Relaxed structures: Zn3Au on amorphous HfO2

The learned potential PET-MAD made the oxide and the electrode by melting and quenching. DFT then relaxed the atoms toward forces of 0.1 eV/Å.

A periodic stack of oxide and electrode (Au20Hf42O84Zn58), relaxed in r2SCAN:
204
Lattice="10.5 0 0 0 10.5 0 0 0 27.2824" pbc="T T T"
Hf 5.735 4.098 0.053
Hf 0.92 1.479 0.181
Hf 10.185 8.645 0.544
O 7.61 5.316 0.62
Hf 7.564 1.295 0.738
O 9.483 2.163 0.681
O 5.567 2.19 0.999
O 1.071 10.124 1.055
O 8.842 9.999 1.294
O 10.156 4.7 1.351
O 1.232 7.685 1.532
O 3.771 9.577 1.717
O 2.129 5.358 1.757
O 6.643 7.421 1.776
O 6.471 10.297 1.828
O 5.471 4.736 2
O 9.322 7.456 2.043
O 1.088 2.314 2.094
O 7.651 2.941 2.251
Hf 9.66 3.168 2.649
Hf 7.219 5.593 2.714
Hf 0.509 6.062 2.678
Hf 7.86 8.826 2.704
Hf 2.037 9.141 2.709
O 3.841 1.441 2.981
Hf 5.435 2.93 2.976
Hf 5.047 10.33 3.24
O 9.075 5.052 3.565
O 1.259 0.186 3.742
Hf 2.17 2.344 3.749
O 0.919 4.085 4.016
O 1.118 7.67 4.095
O 6.185 1.426 4.157
O 9.19 1.952 4.215
O 3.861 3.544 4.235
O 7.554 6.955 4.249
O 3.633 9.123 4.212
O 6.379 9.197 4.282
O 9.026 9.497 4.281
O 6.579 4.164 4.397
Hf 10.27 0.468 5.056
O 4.683 6.231 5.293
O 1.181 2.004 5.513
Hf 7.415 2.414 5.475
Hf 8.553 5.818 5.596
Hf 4.275 8.023 5.766
Hf 4.563 4.365 5.928
Hf 7.638 9.121 5.88
O 0.114 5.842 5.964
Hf 0.728 7.792 6.044
O 8.934 3.798 6.08
Hf 0.809 3.925 6.173
O 8.132 0.554 6.274
O 8.996 7.702 6.379
O 2.681 4.29 6.55
O 0.383 9.74 6.542
O 5.828 2.879 6.632
O 2.573 7.818 6.694
O 5.865 8.665 6.85
Zn 6.849 5.574 8.003
Zn 8.797 3.804 8.148
Zn 0.511 0.062 8.379
Zn 8.631 1.315 8.429
Au 0.485 2.585 8.71
Zn 6.368 3.044 8.682
Zn 5.907 7.804 8.675
Au 4.752 5.178 9.381
Au 0.071 5.329 9.448
Zn 8.411 7.095 9.404
Zn 2.455 1.121 9.747
Zn 2.505 3.737 9.803
Au 9.046 9.713 9.875
Au 4.531 9.849 10.029
Zn 6.752 0.835 10.063
Au 4.62 2.247 10.438
Au 7.874 4.64 10.404
Zn 0.177 7.705 10.552
Zn 6.863 8.848 10.724
Au 2.364 6.067 10.917
Zn 4.748 7.359 10.934
Zn 0.649 10.286 11.216
Zn 2.529 8.599 11.465
Zn 8.953 1.101 11.795
Zn 6.854 2.736 11.915
Zn 9.418 3.467 12.047
Zn 8.737 6.474 12.004
Zn 3.95 4.175 12.098
Zn 6.146 5.372 12.175
Au 2.847 0.568 12.328
Zn 1.446 4.279 12.64
Zn 9.283 8.908 12.552
Zn 0.698 1.906 12.778
Zn 6.539 7.736 12.818
Zn 0.968 6.975 12.902
Zn 4.607 9.305 12.924
Au 7.071 10.296 13.043
Zn 3.844 6.574 13.115
Zn 5.046 1.372 13.349
Zn 1.302 9.479 13.767
Au 9.891 5.14 13.892
Zn 2.984 2.697 13.975
Zn 5.546 3.721 14.144
Zn 7.592 6.343 14.423
Au 9.574 0.387 14.491
Zn 7.305 1.746 14.679
Au 9.992 7.817 14.871
Au 5.16 7.748 15.096
Zn 2.482 7.434 15.203
Zn 7.631 8.858 15.228
Zn 10.163 2.9 15.315
Au 3.428 10.028 15.271
Zn 3.799 5.227 15.399
Zn 1.323 1.072 15.51
Au 7.836 4.044 15.472
Zn 1.246 5.208 15.594
Zn 5.921 10.365 16.186
Zn 6.053 5.709 16.447
Zn 1.111 9.201 16.505
Au 2.329 3.141 16.595
Zn 4.329 1.642 16.657
Zn 8.659 6.318 16.837
Zn 8.198 0.462 16.892
Zn 6.592 2.34 17.212
Zn 0.573 6.945 17.249
Zn 9.151 8.721 17.334
Zn 4.684 3.975 17.493
Zn 4.279 9.09 17.633
Au 6.649 7.948 17.726
Au 10.31 4.5 17.793
Zn 2.518 0.374 17.858
Zn 2.443 5.415 17.964
Au 10.454 0.288 18.197
Zn 7.572 4.466 18.16
Zn 8.962 2.384 18.304
Zn 4.457 6.744 18.543
Zn 2.24 8.186 18.719
Zn 1.101 2.506 18.81
O 6.956 5.099 19.902
O 2.127 2.138 20.603
Hf 6.864 6.982 20.584
O 1.568 8.7 20.636
O 10.189 6.342 20.817
O 4.917 7.213 20.814
Hf 1.472 0.249 20.989
O 8.273 8.4 20.976
O 7.024 1.56 21.106
O 9.961 10.286 21.231
Hf 7.11 3.602 21.29
O 9.049 3.674 21.254
O 4.88 3.055 21.427
Hf 10.251 8.183 21.427
O 3.511 10.366 21.428
O 5.963 9.66 21.558
Hf 0.08 4.72 21.831
O 2.219 5.065 21.8
Hf 5.175 1.059 22.006
Hf 7.979 10.338 21.978
Hf 2.951 3.189 22.126
Hf 4.224 8.599 22.052
O 7.07 6.04 22.343
O 0.88 2.969 22.704
O 1.275 0.251 23.058
O 8.83 1.275 23.304
O 7.124 3.661 23.283
O 3.76 1.726 23.395
O 0.016 8.204 23.426
O 2.688 7.941 23.459
O 6.427 0.804 23.572
O 0.284 5.643 23.634
O 8.053 9.225 23.627
Hf 2.403 5.83 23.725
O 4.513 6.15 23.721
O 4.903 9.071 23.89
Hf 0.039 1.762 23.996
Hf 6.422 5.473 24.127
O 2.879 3.941 24.176
Hf 1.437 9.337 24.535
Hf 7.438 2.257 24.759
O 6.516 7.461 24.9
Hf 6.638 9.648 24.896
Hf 9.701 6.976 24.989
O 9.349 3.005 25.083
O 5.621 3.536 25.177
Hf 3.884 2.49 25.329
O 8.164 5.554 25.335
Hf 4.342 7.577 25.272
O 0.594 0.557 25.573
O 2.675 6.348 25.717
O 5.119 0.859 25.76
O 0.456 8.325 25.932
O 3.041 9.184 25.863
O 7.666 0.555 26.082
O 0.061 5.8 26.354
O 5.367 5.953 26.423
O 8.597 8.033 26.502
O 0.932 3.369 26.625
O 7.448 3.058 26.727
O 5.527 8.776 26.671
O 2.862 1.38 26.834
Hf 9.303 4.194 26.784
O 3.692 3.899 26.923
Hf 6.934 7.09 27.046
Hf 1.992 5.005 27.135
Hf 4.105 10.296 27.107

A periodic stack of oxide and electrode (Au20Hf42O84Zn58), relaxed in r2SCAN:
204
Lattice="10.5 0 0 0 10.5 0 0 0 27.2198" pbc="T T T"
O 10.232 0.042 0.04
Hf 3.192 7.572 0.132
O 7.482 0.958 0.3
Hf 3.359 1.908 0.27
O 9.072 3.437 0.516
Hf 7.064 2.852 0.727
O 4.723 6.42 0.831
Hf 5.959 10.224 0.759
O 10.343 5.614 0.913
Hf 6.69 6.45 0.979
O 1.619 8.448 1.048
O 2.362 5.893 1.212
O 7.159 8.549 1.207
O 4.328 8.97 1.245
O 5.177 1.897 1.444
O 2.367 0.672 1.548
Hf 0.518 3.714 1.51
O 9.765 8.314 1.521
Hf 0.506 10.112 1.845
O 2.525 3.195 1.902
Hf 3.954 4.771 1.986
O 6.087 4.565 2.092
Hf 0.755 6.896 2.241
O 7.992 6.265 2.439
O 0.169 1.931 2.463
O 7.523 2.462 2.736
O 6.004 10.36 2.795
O 9.137 10.27 2.894
Hf 8.23 8.343 3.072
O 0.803 4.963 3.254
Hf 4.393 9.024 3.338
O 2.652 7.721 3.353
Hf 2.387 1.64 3.469
Hf 5.78 1.738 3.668
O 5.999 7.857 3.654
O 4.042 2.884 3.784
Hf 7.54 4.672 3.769
O 3.897 5.465 3.793
O 1.322 10.29 3.81
Hf 9.088 1.554 3.911
O 9.943 7.422 3.899
O 4.035 0.42 4.282
O 9.193 3.628 4.342
O 6.176 3.686 4.795
O 1.315 2.443 4.893
O 7.291 1.107 4.98
O 7.665 6.176 5.044
O 8.018 8.783 5.039
Hf 0.568 4.251 5.149
Hf 2.942 6.883 5.166
O 4.144 8.503 5.417
Hf 4.31 4.121 5.485
O 9.737 0.668 5.597
O 2.369 4.95 5.738
Hf 0.858 9.774 5.74
Hf 6.165 7.59 5.765
O 1.222 7.77 5.78
Hf 9.357 7.18 5.963
O 4.838 6.054 6.095
O 4.348 2.232 6.413
O 10.089 5.408 6.486
O 6.048 9.658 6.476
Hf 8.035 10.248 6.452
Hf 4.285 0.212 6.553
O 2.365 10.42 6.715
O 9.777 9.034 6.895
O 7.639 7.44 7.192
Zn 3.732 2.596 8.394
Au 1.017 2.767 8.421
Zn 0.044 5.247 8.629
Au 2.768 5.011 8.76
Zn 9.92 9.078 8.999
Zn 7.693 7.806 9.097
Au 1.38 7.336 9.302
Au 7.698 10.495 9.251
Au 4.681 0.42 9.388
Zn 10.056 1.113 9.696
Zn 6.506 2.162 9.883
Zn 4.844 6.249 10.148
Zn 3.379 8.644 10.2
Zn 8.714 4.798 10.52
Zn 5.893 8.788 10.511
Zn 3.837 3.707 10.645
Zn 9.601 7.163 10.66
Zn 2.573 1.379 10.765
Zn 0.267 3.477 10.785
Au 1.092 9.728 10.826
Au 6.314 4.301 11.117
Zn 2.575 6.029 11.285
Zn 7.133 6.681 11.269
Au 8.527 2.235 11.567
Zn 9.027 9.821 11.645
Zn 6.777 0.403 12.037
Zn 4.378 10.137 12.051
Zn 0.475 1.318 12.262
Au 0.319 5.61 12.429
Au 4.895 2.163 12.452
Zn 2.092 3.532 12.54
Au 4.565 7.444 12.505
Zn 4.38 4.812 12.936
Zn 0.025 8.17 12.89
Zn 7.056 8.561 12.93
Au 2.364 9.007 13.287
Zn 9.591 3.606 13.447
Zn 2.856 1.05 13.519
Zn 6.978 3.201 13.556
Au 6.621 5.871 13.83
Zn 2.269 6.509 13.899
Zn 9.048 1.09 14.063
Zn 9.08 6.494 14.213
Zn 4.598 9.119 14.64
Au 1.083 2.323 14.805
Zn 0.702 10.183 14.824
Zn 6.775 10.37 14.849
Au 8.932 8.986 14.867
Zn 5.017 1.779 15.038
Zn 3.04 4.158 15.065
Zn 0.506 4.845 15.164
Zn 4.406 6.449 15.292
Zn 8.146 4.578 15.519
Zn 6.569 7.844 15.518
Zn 2.582 8.259 15.939
Au 7.457 2.027 16.035
Au 3.032 0.293 16.164
Au 5.532 4.088 16.225
Zn 0.108 7.532 16.175
Zn 9.774 2.971 16.741
Zn 9.373 0.47 16.772
Zn 2.031 6.043 16.837
Zn 3.523 2.606 17.039
Zn 5.367 10.477 16.985
Zn 8.259 6.934 17.16
Zn 7.5 9.428 17.334
Zn 0.864 9.59 17.407
Zn 1.096 1.464 17.507
Zn 10.075 5.386 17.497
Zn 5.893 6.43 17.529
Zn 7.602 4.293 17.905
Zn 3.9 4.921 18.032
Au 1.537 3.806 18.183
Au 3.75 7.418 18.491
Zn 9.386 8.747 18.634
Zn 3.15 9.885 18.644
Zn 1.303 7.898 19.011
Zn 5.676 9.013 19.044
O 8.057 4.134 19.833
O 3.359 0.604 20.229
Hf 9.147 6.007 20.321
O 0.619 6.728 20.377
O 8.394 7.842 20.443
Hf 2.023 2.112 20.601
O 6.113 9.871 20.9
O 2.6 4.052 21.053
O 0.366 1.605 21.385
O 5.472 2.548 21.415
Hf 7.208 3.615 21.566
Hf 4.679 0.494 21.775
O 7.562 5.599 21.762
Hf 1.741 5.841 21.815
O 10.221 5.141 21.9
Hf 7.642 8.972 21.991
O 9.708 9.59 22.141
O 3.13 1.889 22.404
Hf 4.038 3.719 22.523
O 3.774 5.894 22.518
O 8.665 2.849 22.64
Hf 9.716 0.989 22.931
O 6.011 7.885 22.921
O 3.78 9.454 22.979
O 7.694 0.235 23.092
O 1.708 7.477 23.118
O 5.995 4.278 23.306
O 8.626 7.627 23.366
O 1.622 4.659 23.517
Hf 10.042 4.188 23.631
Hf 7.117 6.29 23.583
Hf 0.049 8.488 23.656
Hf 4.056 7.478 23.758
O 5.274 0.869 23.851
O 0.36 2.46 24.125
O 0.623 10.38 24.19
O 3.763 3.604 24.516
O 8.36 4.974 24.6
Hf 3.72 0 24.783
O 5.514 6.286 24.912
Hf 7.014 0.789 25.04
O 8.968 1.148 25.061
Hf 5.468 4.279 25.419
Hf 2.178 4.521 25.501
O 0.183 4.955 25.478
O 3.738 8.652 25.541
O 2.891 6.31 25.648
O 10.098 8.257 25.559
O 2.414 1.064 25.824
Hf 0.378 1.275 25.768
O 6.528 2.639 25.811
O 7.077 9.514 25.971
O 4.772 0.567 26.484
Hf 9.052 5.177 26.587
O 8.143 6.936 26.789
O 1.302 2.991 26.898
Hf 8.828 8.883 26.886
O 4.007 3.857 26.966
O 6.92 4.784 26.958

A periodic stack of oxide and electrode (Au20Hf42O84Zn58), relaxed in r2SCAN:
204
Lattice="10.5 0 0 0 10.5 0 0 0 27.2926" pbc="T T T"
Hf 0.865 4.186 0.125
O 0.694 9.193 0.113
O 4.731 9.357 0.084
O 5.375 3.756 0.157
O 6.806 5.735 0.459
Hf 1.104 0.604 0.643
O 9.3 7.408 0.576
O 9.398 0.545 0.672
Hf 4.635 5.689 0.654
O 3.061 7.377 0.682
O 7.35 9.241 0.668
Hf 7.73 3.945 1.008
Hf 0.96 7.313 1.011
Hf 3.771 2.776 1.148
O 5.445 1.315 1.237
Hf 7.437 7.419 1.395
O 1.798 3.096 1.71
O 9.635 3.287 1.857
O 0.693 5.471 1.867
O 2.363 9.873 1.931
Hf 4.045 8.843 2.024
O 5.43 7.225 2.132
O 4.133 4.615 2.278
O 0.625 0.841 2.603
Hf 9.152 1.248 2.626
O 7.435 2.545 2.565
O 0.231 8.161 2.745
O 7.258 5.136 2.85
O 3.99 2.205 3.094
O 7.617 0.088 3.253
Hf 5.872 1.366 3.266
Hf 0.635 3.874 3.317
O 8.009 7.698 3.346
O 4.882 10.067 3.313
Hf 1.27 9.676 3.75
O 3.142 8.304 3.889
Hf 3.695 3.958 4.213
O 2.026 5.272 4.206
Hf 6.209 6.498 4.232
Hf 9.824 7.062 4.226
O 9.602 2.531 4.298
O 9.707 5.087 4.258
Hf 7.915 3.917 4.419
O 5.901 3.098 4.551
O 9.823 10.405 4.557
O 1.907 2.85 4.661
O 4.439 5.829 4.849
Hf 7.757 9.446 4.998
O 0.934 7.934 5.128
O 6.056 8.333 5.101
O 2.412 0.097 5.156
O 6.131 0.492 5.283
Hf 2.625 6.85 5.394
Hf 4.358 9.65 5.354
O 7.234 5.443 5.467
O 8.876 7.871 5.761
Hf 9.426 1.377 6.022
O 3.992 3.161 6.127
O 7.831 2.629 6.182
Hf 2.467 1.806 6.326
Hf 5.775 2.161 6.459
O 3.717 8.167 6.516
O 8.302 10.381 6.731
O 4.216 0.679 6.792
O 0.522 1.879 7.01
Zn 9.911 7.332 7.339
Au 1.543 5.993 7.948
Zn 3.595 4.583 8.339
Zn 0.606 3.449 8.386
Zn 3.784 7.407 8.382
Zn 8.097 9.69 8.634
Zn 4.516 0.444 8.986
Zn 7.463 4.451 9.009
Au 5.538 2.853 9.076
Zn 9.721 5.479 9.162
Au 2.751 2.396 9.323
Au 5.81 8.757 9.297
Zn 7.574 6.91 9.492
Au 9.929 8.123 9.685
Au 5.292 5.63 9.987
Zn 7.094 1.107 10.139
Au 9.245 3.21 10.409
Au 9.44 0.262 10.627
Zn 1.25 4.302 10.63
Zn 3.679 9.009 10.648
Zn 2.944 6.424 10.697
Zn 0.955 1.763 11.042
Zn 1.275 9.681 11.012
Zn 3.381 0.946 11.37
Zn 3.939 3.879 11.488
Zn 6.992 4.268 11.54
Zn 0.514 6.626 11.457
Zn 7.852 8.967 11.512
Zn 6.02 7.385 11.751
Zn 5.568 2.1 12.021
Zn 8.44 6.464 12.21
Au 5.616 10.078 12.245
Zn 8.138 1.967 12.407
Au 2.433 8.118 12.74
Zn 10.374 3.423 12.806
Zn 4.328 5.996 12.931
Au 10.06 8.582 12.914
Au 1.97 5.03 12.952
Zn 0.277 0.584 13.22
Zn 2.355 2.371 13.296
Zn 3.375 10.444 13.704
Zn 5.522 3.922 13.783
Au 8.171 4.31 13.897
Au 7.965 10.363 13.882
Zn 6.559 6.387 14.006
Zn 4.74 8.207 14.006
Zn 10.29 6.046 14.074
Zn 6.873 2.022 14.935
Zn 9.386 2.122 14.915
Zn 2.545 6.651 15.022
Au 4.323 1.911 15.116
Zn 1.78 9.171 15.14
Au 0.946 3.702 15.238
Zn 3.463 4.304 15.184
Zn 5.646 10.201 15.177
Zn 9.86 9.72 15.432
Au 8.498 7.466 15.463
Zn 1.049 1.112 15.866
Zn 0.455 7.354 16.245
Zn 6.022 7.817 16.172
Zn 6.925 5.41 16.34
Zn 9.54 5.204 16.399
Zn 4.502 5.914 16.637
Zn 3.519 8.19 16.74
Zn 3.167 0.199 16.791
Zn 7.768 9.489 16.987
Au 8.044 3.266 17.06
Zn 5.319 3.492 17.082
Zn 2.71 2.757 17.254
Zn 1.847 5.186 17.263
Zn 9.27 1.003 17.46
Zn 6.684 1.288 17.749
Zn 0.106 3.18 17.683
Au 5.293 9.714 17.833
Au 10.279 9.171 18.061
Zn 1.188 0.908 18.475
Zn 0.918 6.988 18.594
Zn 4.37 1.531 18.746
O 1.433 0.22 20.325
O 3.674 5.012 20.492
O 1.069 6.872 20.549
O 4.173 1.643 20.748
Hf 1.821 4.974 20.811
O 9.068 8.426 20.934
Hf 0.65 8.904 21.018
O 1.432 3.016 21.363
O 7.792 1.233 21.574
O 4.794 7.591 21.553
Hf 2.451 1.244 21.703
O 6.211 3.713 21.711
Hf 5.161 5.612 21.657
Hf 5.886 1.647 22.019
O 9.639 4.669 22.04
Hf 8.206 9.831 22.11
O 6.068 10.03 22.095
O 7.124 5.975 22.346
Hf 9.168 6.755 22.302
O 2.339 9.485 22.343
O 10.19 10.097 22.625
Hf 4.403 9.126 22.66
O 1.964 5.075 22.849
O 0.336 7.681 22.808
O 4.09 0.86 23.15
Hf 7.794 4.036 23.062
Hf 0.601 3.544 23.301
O 7.836 8.189 23.282
O 4.577 5.698 23.488
O 1.676 1.798 23.629
O 6.678 2.357 23.804
O 9.307 2.881 24.116
O 8.916 5.804 24.106
Hf 0.839 9.159 24.172
Hf 6.531 6.872 24.348
O 5.087 8.444 24.421
O 6.766 4.777 24.741
Hf 2.93 5.322 24.773
O 2.337 7.304 24.813
O 3.928 3.363 24.864
Hf 3.183 1.391 24.999
O 1.2 4.206 25.104
O 2.65 9.878 25.131
O 10.044 8.097 25.281
O 10.358 0.117 25.381
Hf 5.832 3.145 25.478
O 5.127 1.163 25.671
O 7.849 0.102 25.75
Hf 9.205 1.751 25.799
O 7.571 7.451 25.935
Hf 3.678 8.25 25.946
Hf 9.3 6.278 25.97
O 4.632 6.401 25.974
O 0.728 6.167 26.678
Hf 9.15 9.295 26.67
O 0.353 2.281 26.805
O 7.455 2.427 26.796
O 9.193 4.498 26.946
Hf 6.232 0.248 27.054
O 2.829 1.453 27.094
O 2.94 4.595 27.127

A periodic stack of oxide and electrode (Au20Hf42O84Zn58), relaxed in r2SCAN:
204
Lattice="10.5 0 0 0 10.5 0 0 0 27.0459" pbc="T T T"
Hf 5.938 1.666 0.041
Hf 8.654 4.521 0.119
Hf 3.465 9.02 0.06
Hf 8.586 9.355 0.246
O 2.178 0.194 0.441
Hf 5.962 6.715 0.578
O 10.083 8.073 0.697
O 4.723 0.125 0.807
O 2.624 2.876 0.87
O 2.382 5.447 0.872
O 7.406 0.54 0.991
O 10.428 5.014 1.151
O 7.061 8.455 1.294
O 1.991 7.929 1.437
O 0.254 2.175 1.491
O 8.205 3.196 1.527
O 7.629 5.797 1.478
O 4.517 8.115 1.569
O 5.075 2.48 1.756
Hf 1.397 3.868 2.05
O 4.91 5.718 1.99
O 9.543 10.12 2.028
Hf 3.124 1.014 2.113
Hf 8.884 1.54 2.371
Hf 6.153 9.949 2.413
Hf 0.355 8.635 2.638
Hf 3.292 6.835 2.679
O 1.714 10.258 2.929
Hf 4.896 3.975 3.04
O 7.123 1.096 3.336
O 2.939 4.662 3.297
O 4.381 10.463 3.352
Hf 8.129 5.741 3.484
O 9.348 7.385 3.47
O 2.223 2.233 3.614
O 1.628 7.145 3.945
O 6.276 5.043 4.016
O 9.261 4.291 4.127
O 4.364 7.541 4.268
O 6.599 9.338 4.285
O 9.532 1.491 4.379
O 10.481 9.383 4.598
Hf 1.206 0.459 4.765
O 4.664 3.093 4.841
O 7.553 6.763 5.243
Hf 7.521 0.604 5.254
Hf 4.631 9.511 5.254
Hf 9.053 8.152 5.445
Hf 2.685 3.426 5.475
O 0.944 4.627 5.521
Hf 5.509 6.315 5.641
O 2.745 10.078 5.605
Hf 9.724 3.186 5.713
O 3.457 5.454 5.84
Hf 1.659 6.403 5.803
O 1.01 2.153 5.944
O 5.636 0.703 6.006
O 7.67 2.48 6.064
O 8.439 9.757 6.36
O 10.438 7.252 6.533
O 5.329 8.077 6.588
Hf 5.618 2.782 6.683
O 5.953 4.773 6.884
O 3.584 2.684 7.104
Au 9.56 4.033 8.403
Zn 9.911 6.61 8.364
Zn 5.949 8.584 8.429
Zn 7.136 4.961 8.498
Zn 3.489 1.682 8.826
Zn 5.94 0.557 8.949
Zn 3.181 7.157 8.98
Zn 7.985 2.143 9.069
Au 1.515 5.301 9.075
Zn 8.112 9.848 9.27
Au 3.708 9.601 9.362
Au 7.845 7.285 9.669
Zn 0.835 2.835 9.878
Au 5.677 3.069 9.936
Zn 3.92 4.992 10.09
Zn 5.251 7.133 10.405
Zn 1.835 0.557 10.461
Au 9.743 0.915 10.58
Zn 9.646 5.679 10.842
Zn 7.023 5.157 10.967
Zn 3.112 2.774 11.1
Zn 2.06 8.516 11.085
Zn 9.646 8.628 11.079
Zn 4.675 0.802 11.152
Zn 7.137 1.15 11.288
Zn 8.787 3.303 11.378
Zn 1.516 4.662 11.692
Zn 6.96 8.858 11.731
Zn 3.272 6.461 12.348
Zn 4.848 4.318 12.374
Au 4.392 8.858 12.36
Zn 0.319 2.223 12.725
Au 0.66 6.928 12.655
Au 0.714 10.094 12.689
Zn 5.988 6.806 12.904
Zn 8.627 10.355 12.87
Zn 3.077 0.607 13.026
Zn 8.573 7.043 13.068
Zn 9.896 4.648 13.35
Zn 5.799 0.324 13.403
Zn 7.676 2.155 13.494
Au 7.248 4.611 13.498
Au 2.668 3.16 13.647
Zn 2.407 8.527 14.118
Zn 5.419 3.077 14.675
Zn 1.945 5.54 14.703
Zn 10.255 8.785 14.734
Au 4.539 5.688 14.798
Zn 5.087 8.418 14.789
Au 7.626 8.9 14.789
Au 9.516 1.081 15.039
Zn 1.532 0.715 15.146
Zn 0.624 3.263 15.346
Zn 4.055 1.021 15.389
Zn 7.201 6.305 15.373
Zn 6.83 1.001 15.556
Zn 8.522 3.59 15.551
Zn 10.092 5.628 15.823
Au 3.253 3.31 16.353
Au 1.409 7.476 16.358
Zn 2.773 9.744 16.705
Zn 4.064 7.566 16.851
Zn 9.238 7.763 16.904
Au 5.328 9.899 16.947
Zn 8.232 10.079 17.148
Zn 6.696 7.829 17.327
Au 0.288 9.83 17.39
Zn 10.452 1.785 17.463
Zn 5.178 1.912 17.57
Au 7.814 2.147 17.645
Zn 2.752 5.701 17.59
Au 8.082 5.515 17.682
Zn 5.409 5.68 17.672
Zn 1.268 3.804 17.926
Zn 0.187 6.042 18.485
Zn 3.999 3.861 18.773
Zn 9.492 3.701 18.889
Zn 6.511 3.867 19.015
Hf 0.811 9.262 19.965
O 0.377 7.27 20.201
O 2.749 9.216 20.439
O 3.105 3.413 20.549
O 0.947 0.836 20.747
O 4.582 0.805 20.703
O 9.381 3.113 20.841
O 6.193 8.435 21
O 9.579 9.648 21.009
O 7.704 0.817 21.125
O 6.575 3.508 21.052
O 8.051 5.845 21.231
Hf 2.735 1.586 21.253
Hf 4.401 9.388 21.533
Hf 9.632 1.252 21.612
O 4.523 5.811 21.597
Hf 6.03 1.749 21.833
Hf 6.296 6.573 21.831
Hf 0.088 6.712 22.091
Hf 7.884 9.368 22.134
Hf 8.2 4.068 22.18
Hf 3.328 4.447 22.328
O 1.48 5.221 22.597
O 3.012 0.153 22.757
O 4.293 2.44 22.769
O 1.22 8.103 22.818
O 1.872 2.664 22.929
O 9.098 7.803 22.94
O 5.968 10.357 22.855
O 9.618 2.575 23.283
O 4.131 8.419 23.309
O 8.759 0.213 23.394
O 9.559 5.237 23.427
O 6.722 7.885 23.436
O 7.021 2.72 23.534
O 6.828 5.353 23.49
Hf 0.584 3.899 24.098
Hf 2.329 9.073 24.079
O 3.956 4.56 24.281
Hf 3.21 1.526 24.373
Hf 8.263 6.757 24.548
Hf 5.81 9.246 24.709
Hf 8.407 1.663 24.826
O 1.481 0.336 24.857
Hf 5.91 4.244 24.967
O 3.955 10.186 25.249
O 1.91 2.725 25.449
O 6.694 0.487 25.478
O 1.504 5.216 25.479
O 7.816 8.455 25.629
O 4.567 2.502 25.732
O 9.826 3.111 25.769
O 2.1 8.039 25.843
O 9.63 6.194 25.948
O 7.172 5.638 25.981
O 7.208 3.043 26.143
O 5.084 8.01 26.163
O 9.502 0.49 26.258
Hf 3.108 4.267 26.332
Hf 0.78 1.392 26.602
O 4.913 5.084 26.587
Hf 0.868 6.614 26.942
